Relaxed surfaces of Tl3CdHgTa3O14 (C2/c)

Miller indices refer to the conventional cell with roughly a = 12.8 Å, b = 7.5 Å, c = 12.7 Å, beta = 110.6°. A slab's termination, or an adsorbate's site, needn't be the most stable one. Unless it was free, the lattice is the bulk crystal's, which may come from another functional.

A (010) slab (6 Cd, 6 Hg, 84 O, 18 Ta and 18 Tl atoms), relaxed in r2SCAN with the first 60 atoms held:
132
Lattice="12.7936 0 0 -4.4157 12.0545 0 0 0 26.1378" pbc="T T F"
O 8.591 1.073 11.101
Ta 8.545 3.018 11.121
O 8.574 5.165 11.099
O 6.2 6.889 11.099
Ta 6.23 9.037 11.121
O 6.184 10.981 11.101
Tl 0 0 11.196
Tl 6.397 0 11.196
Tl -2.208 6.027 11.196
Tl 4.189 6.027 11.196
O 2.194 1.073 11.291
Ta 2.148 3.018 11.271
O 2.178 5.165 11.293
O -0.196 6.889 11.293
Ta -0.167 9.037 11.271
O -0.213 10.981 11.291
O 10.398 3.289 11.624
O 4.376 8.765 11.624
O 0.305 3.308 11.78
O 1.676 8.746 11.78
O 11.718 1.016 12.771
O 3.057 11.038 12.771
Cd 9.595 0 12.995
O 5.277 0.954 13.047
O 7.95 3.014 12.969
Tl 7.387 6.027 12.961
O 6.825 9.041 12.969
O -3.296 11.101 13.047
Ta -1.104 3.014 13.069
Hg 5.293 3.014 13.069
O 5.309 5.074 13.091
Cd 0.991 6.027 13.143
O 9.466 6.981 13.091
Hg -3.312 9.041 13.069
Ta 3.085 9.041 13.069
Tl 3.198 0 13.177
O 2.636 3.013 13.169
O -0.655 9.041 13.169
O -1.132 5.011 13.367
O 3.113 7.044 13.367
O 10.281 2.719 14.358
O 4.494 9.335 14.358
O 0.187 2.738 14.514
O 1.794 9.316 14.514
O 8.408 0.862 14.845
O 8.392 4.954 14.847
O 6.383 7.101 14.847
O 6.367 11.193 14.845
Tl 0 0 14.942
Tl 6.397 0 14.942
Ta 8.438 3.009 14.866
Tl -2.208 6.027 14.942
Tl 4.189 6.027 14.942
Ta 6.337 9.045 14.866
O 2.011 0.862 15.039
Ta 2.041 3.009 15.017
O 1.995 4.954 15.037
O -0.014 7.101 15.037
Ta -0.06 9.045 15.017
O -0.03 11.193 15.039
O 0.757 9.554 6.491
O 2.168 4.364 6.792
O 1.126 1.411 6.877
Tl 3.995 6.149 7.046
Ta 2.216 2.8 7.623
Tl -4.194 11.779 7.598
O 0.362 6.893 7.76
Ta -0.109 8.714 7.751
O 8.14 9.836 7.82
O 4.009 2.407 7.944
O -1.937 9.275 7.859
O 7.296 2.492 8.56
O 5.569 4.767 8.746
O 8.93 7.194 8.774
O 11.328 0.818 8.917
O 8.399 3.259 9.102
Ta 9.342 8.931 9.115
Hg 11.451 2.892 9.173
Hg 3.2 8.892 9.245
Ta 5.471 2.952 9.315
O 1.499 3.115 9.327
Cd 7.349 5.85 9.312
O 3.099 6.813 9.311
O 5.641 9.259 9.324
Tl 5.107 11.682 9.321
O 0.548 9.297 9.433
O 3.152 10.975 9.367
O -1.101 4.87 9.504
Tl 0.937 5.882 9.541
Cd 3.3 0 9.617
O -3.183 11.281 9.577
O 5.246 0.955 9.693
O -1.955 8.704 10.51
O 3.95 3.32 10.598
O 8.157 9.058 10.65
O 6.569 3.221 10.873
O -2.036 9.249 15.264
O 3.968 3.031 15.488
O 8.139 9.347 15.539
O 6.65 2.677 15.628
O 9.435 6.982 16.445
Cd 7.489 6.027 16.521
O 5.422 5.254 16.56
O 3.088 10.897 16.634
Tl 5.126 11.909 16.597
O 9.153 3.27 16.705
O 11.704 0.786 16.827
O 1.452 3.232 16.814
O -1.037 4.947 16.771
Tl 0.918 5.655 16.817
Ta -3.134 8.979 16.822
O 5.688 9.142 16.811
Cd -1.256 11.877 16.825
Hg -0.989 2.865 16.893
Ta 5.153 2.903 17.022
Hg 2.846 8.919 16.965
O -0.206 9.286 17.036
O 2.723 6.845 17.221
O 4.741 1.166 17.364
O -3.036 10.795 17.392
O -1.308 8.519 17.578
O 8.198 8.434 18.194
O 6.668 3.248 18.279
O 3.951 3.809 18.318
O 8.967 0.865 18.377
Ta 8.496 2.687 18.387
Tl 4.411 5.752 18.54
Ta 6.405 8.827 18.515
Tl 12.6 0.122 19.092
O 5.315 7.438 19.26
O 6.357 10.392 19.345
O 9.361 3.527 19.646

A (11-1) slab (4 Cd, 4 Hg, 56 O, 12 Ta and 12 Tl atoms), relaxed in r2SCAN with the first 37 atoms held:
88
Lattice="7.432 0 0 0.1447 12.7436 0 0 0 26.9359" pbc="T T F"
O 0.613 1.887 11.215
O 4.907 7.932 11.209
O 7.515 8.757 11.252
Cd 3.733 0.032 11.624
Ta 0.028 0.078 11.6
Ta 1.948 3.239 11.685
Tl 5.664 3.239 11.685
Cd 0.164 6.446 11.745
Tl 2.02 9.611 11.685
Ta 5.736 9.611 11.685
Ta 3.868 6.4 11.77
O 3.958 10.465 12.117
O 3.284 4.591 12.155
O 6.566 11.29 12.16
O 5.717 1.131 12.279
O 2.287 7.305 12.453
O 0.47 4.265 12.603
O 2.418 2.303 13.309
O 0.786 0.116 13.386
O 4.676 6.546 13.55
O 5.858 9.092 13.569
O 1.847 9.678 14.042
O 3.758 12.742 13.982
O 5.513 3.318 14.078
O 7.381 6.679 14.122
Tl 5.603 1.102 14.646
Ta 1.892 1.065 14.697
Tl 0.12 4.319 14.735
Hg 3.836 4.319 14.735
Hg 0.193 10.69 14.735
Tl 3.909 10.69 14.735
Tl 2.069 7.536 14.823
Ta 5.781 7.572 14.772
O 0.291 1.958 15.348
O 2.159 5.319 15.392
O 5.97 11.703 15.427
O 4.059 8.639 15.487
O 0.496 4.633 7.632
O 1.993 7.144 7.577
O 7.478 11.224 7.614
O 3.593 4.556 7.851
O 4.31 12.03 7.877
O 1.942 1.201 8.097
O 5.8 7.49 8.095
Hg 0.197 2.29 8.465
Ta 1.983 5.458 8.488
Hg 3.873 8.274 8.48
Tl 2.116 11.756 8.481
Ta 5.952 11.583 8.616
Tl 3.619 2.538 8.702
Tl 5.985 5.328 8.721
Tl 0.35 8.315 8.699
O 5.791 3.095 9.069
O 2.178 9.584 9.132
O 0.426 6.321 9.635
O 5.626 10.129 9.707
O 6.344 0.105 9.84
O 1.799 3.954 9.9
O 3.121 6.34 9.972
O 3.473 2.058 10.835
O 1.699 11.934 10.792
O 5.59 5.276 11.052
O 1.863 12.173 15.911
O 2.977 1.95 15.957
O 7.053 8.626 15.985
O 5.41 6.421 16.183
O 5.273 1.28 16.848
O 7.256 4.566 16.84
O 1.86 7.531 17.171
O 4.467 4.02 17.305
O 3.725 10.93 17.489
Tl 2.042 5.39 17.711
Tl 5.639 11.89 17.714
Ta 3.719 2.305 17.849
Cd 3.908 8.551 17.802
Ta 7.496 8.621 17.802
Ta 1.917 11.887 17.763
Ta 5.674 5.454 18.011
Cd 7.051 2.503 18.1
O 1.343 10.034 18.236
O 0.174 12.594 18.184
O 5.978 9.585 18.308
O 2.667 0.612 18.425
O 2.07 3.36 18.355
O 6.969 6.981 18.506
O 4.106 6.426 18.593
O 4.969 1.974 19.142
O 6.416 4.344 19.248

A (010) slab (10 Cd, 10 Hg, 140 O, 30 Ta and 30 Tl atoms), relaxed in r2SCAN with the first 80 atoms held:
220
Lattice="12.7936 0 0 -4.4157 12.0545 0 0 0 33.6296" pbc="T T F"
Cd 0.991 6.027 13.143
Tl 3.198 0 13.177
O 2.636 3.013 13.169
O -0.655 9.041 13.169
O -1.132 5.011 13.367
O 3.113 7.044 13.367
O 10.281 2.719 14.358
O 4.494 9.335 14.358
O 0.187 2.738 14.514
O 1.794 9.316 14.514
O 8.408 0.862 14.845
O 8.392 4.954 14.847
O 6.383 7.101 14.847
O 6.367 11.193 14.845
Tl 0 0 14.942
Tl 6.397 0 14.942
Ta 8.438 3.009 14.866
Tl -2.208 6.027 14.942
Tl 4.189 6.027 14.942
Ta 6.337 9.045 14.866
O 2.011 0.862 15.039
Ta 2.041 3.009 15.017
O 1.995 4.954 15.037
O -0.014 7.101 15.037
Ta -0.06 9.045 15.017
O -0.03 11.193 15.039
O 6.584 2.738 15.369
O 8.191 9.316 15.369
O 3.884 2.719 15.526
O -1.903 9.335 15.526
O 5.265 5.011 16.517
O 9.51 7.044 16.517
Tl 9.595 0 16.706
O 9.033 3.013 16.714
Cd 7.387 6.027 16.741
O 5.742 9.041 16.714
O 11.674 0.954 16.837
Hg -1.104 3.014 16.815
Ta 5.293 3.014 16.815
O -1.088 5.074 16.793
O 3.069 6.981 16.793
Ta -3.312 9.041 16.815
Hg 3.085 9.041 16.815
O 3.101 11.101 16.837
Cd 3.198 0 16.889
O 1.553 3.014 16.915
Tl 0.991 6.027 16.923
O 0.428 9.041 16.915
O 5.321 1.016 17.113
O -3.34 11.038 17.113
O 6.702 3.308 18.104
O 8.073 8.746 18.104
O 4.002 3.289 18.26
O -2.02 8.765 18.26
O 8.591 1.073 18.593
Ta 8.545 3.018 18.612
O 8.574 5.165 18.591
O 6.2 6.889 18.591
Ta 6.23 9.037 18.612
O 6.184 10.981 18.593
Tl 0 0 18.688
Tl 6.397 0 18.688
Tl -2.208 6.027 18.688
Tl 4.189 6.027 18.688
O 2.194 1.073 18.783
Ta 2.148 3.018 18.763
O 2.178 5.165 18.785
O -0.196 6.889 18.785
Ta -0.167 9.037 18.763
O -0.213 10.981 18.783
O 10.398 3.289 19.115
O 4.376 8.765 19.115
O 0.305 3.308 19.272
O 1.676 8.746 19.272
O 11.718 1.016 20.263
O 3.057 11.038 20.263
Cd 9.595 0 20.486
O 7.95 3.014 20.46
Tl 7.387 6.027 20.452
O 6.825 9.041 20.46
O 0.817 9.509 6.499
O 2.282 4.365 6.662
O 1.053 1.531 6.903
Tl 3.952 6.221 7.08
Ta 2.206 2.877 7.617
Tl -4.186 11.853 7.604
O -1.898 9.038 7.742
O 8.206 9.883 7.732
Ta -0.023 8.678 7.776
O 0.611 6.897 7.871
O 3.968 2.365 7.967
O 7.277 2.526 8.602
O 5.559 4.727 8.693
O 8.815 7.255 8.771
O 11.412 0.803 9.022
Ta 9.396 8.95 9.007
O 8.303 3.431 9.109
Ta 5.418 2.948 9.285
Hg 11.484 2.87 9.276
O 1.525 3.369 9.295
Cd 7.424 5.713 9.282
Hg 3.196 8.908 9.334
O 5.709 9.422 9.329
O 0.488 9.442 9.438
O 3.201 10.969 9.383
O -1.142 4.878 9.548
O 3.188 6.833 9.465
O -3.06 11.246 9.474
Tl 5.189 11.684 9.496
Tl 0.931 5.816 9.647
O 5.254 0.924 9.691
Cd -1.075 12.031 9.696
O -1.964 8.744 10.444
O 3.926 3.329 10.582
O 8.227 9.259 10.606
O 6.469 3.203 10.911
O 8.572 1.112 11.016
O 6.361 6.959 10.983
Ta 6.348 8.947 11.014
Tl 2.004 11.981 11.12
Ta 8.406 2.997 11.154
O 8.58 5.103 11.195
Tl 8.421 11.801 11.19
O 2.102 1.16 11.257
Ta 2.16 3.062 11.308
Tl 10.654 5.804 11.343
Tl 4.161 6.148 11.299
O -0.227 6.94 11.343
Ta -0.232 8.992 11.269
O 2.095 5.146 11.407
O 6.288 11.043 11.358
O -0.268 10.952 11.473
O 10.327 3.154 11.607
O 0.264 3.261 11.701
O 1.672 8.77 11.735
O 4.446 8.775 11.678
O 3.052 11.053 12.738
O 11.83 1.003 12.792
Ta 11.693 2.912 13.032
Hg 5.271 3.044 13.044
O 7.923 3.008 12.99
O 5.285 5.167 12.992
Tl 7.402 6.097 12.98
Hg -3.305 9.021 13.013
O 6.855 8.961 12.979
Ta 3.093 9.072 13.028
O -3.261 11.089 13.038
Cd 5.196 12.036 13.049
O 5.25 0.964 13.076
O 9.495 6.961 13.072
Tl 3.213 0.07 20.65
O 5.306 0.934 20.558
Ta -1.096 3.045 20.602
Hg 5.299 2.994 20.617
O 5.344 5.062 20.591
Cd 1.007 6.008 20.581
O 9.439 6.991 20.553
Ta 3.089 8.939 20.598
O -0.682 9.035 20.64
Hg 9.46 9.071 20.586
O -3.32 11.195 20.638
O 2.666 2.934 20.651
O 3.226 7.03 20.837
O -1.137 5.026 20.891
O 10.277 2.742 21.895
O 4.453 9.288 21.929
O 0.257 2.748 21.952
O 1.722 9.182 22.023
O 8.336 4.924 22.156
O 6.284 11.173 22.223
Tl -0.028 0.121 22.331
O 8.377 0.913 22.287
O 2.099 5.016 22.271
Ta 6.349 9.089 22.321
Tl 2.049 11.832 22.286
Ta 8.373 2.965 22.361
Tl 4.232 5.773 22.439
O 6.291 7.187 22.373
O -0.025 11.13 22.434
Tl 10.608 5.954 22.51
Ta -0.199 9.024 22.475
O 2.172 0.931 22.647
Ta 2.159 2.92 22.616
O -0.033 7.14 22.613
O -2.136 9.231 22.719
O 4.038 3.232 23.024
O 8.115 9.357 23.048
O 6.641 2.717 23.185
Cd 7.53 6.004 23.933
O 9.443 6.951 23.939
Tl 5.12 11.843 23.983
Tl 1 5.656 24.134
O 3.047 10.906 24.081
O 11.793 0.806 24.164
O 9.093 3.414 24.192
O -0.988 4.942 24.247
O 5.545 5.218 24.156
Hg -0.993 2.88 24.295
O 1.52 3.394 24.3
Ta -3.186 8.975 24.345
O 5.714 9.397 24.334
Cd -1.181 11.74 24.347
Hg 2.88 8.898 24.354
O -0.302 9.458 24.521
Ta 5.207 2.922 24.623
O 2.808 6.831 24.608
O 4.626 1.227 24.859
O -3.045 10.755 24.936
O -1.328 8.554 25.027
O 8.157 8.393 25.662
O 9.216 0.87 25.758
Ta 8.582 2.651 25.853
O 6.707 3.01 25.887
O 4.017 3.856 25.897
Tl 4.419 5.826 26.026
Ta 6.395 8.905 26.013
Tl 12.557 0.193 26.55
O 5.242 7.559 26.726
O 6.471 10.392 26.968
O 9.422 3.482 27.131
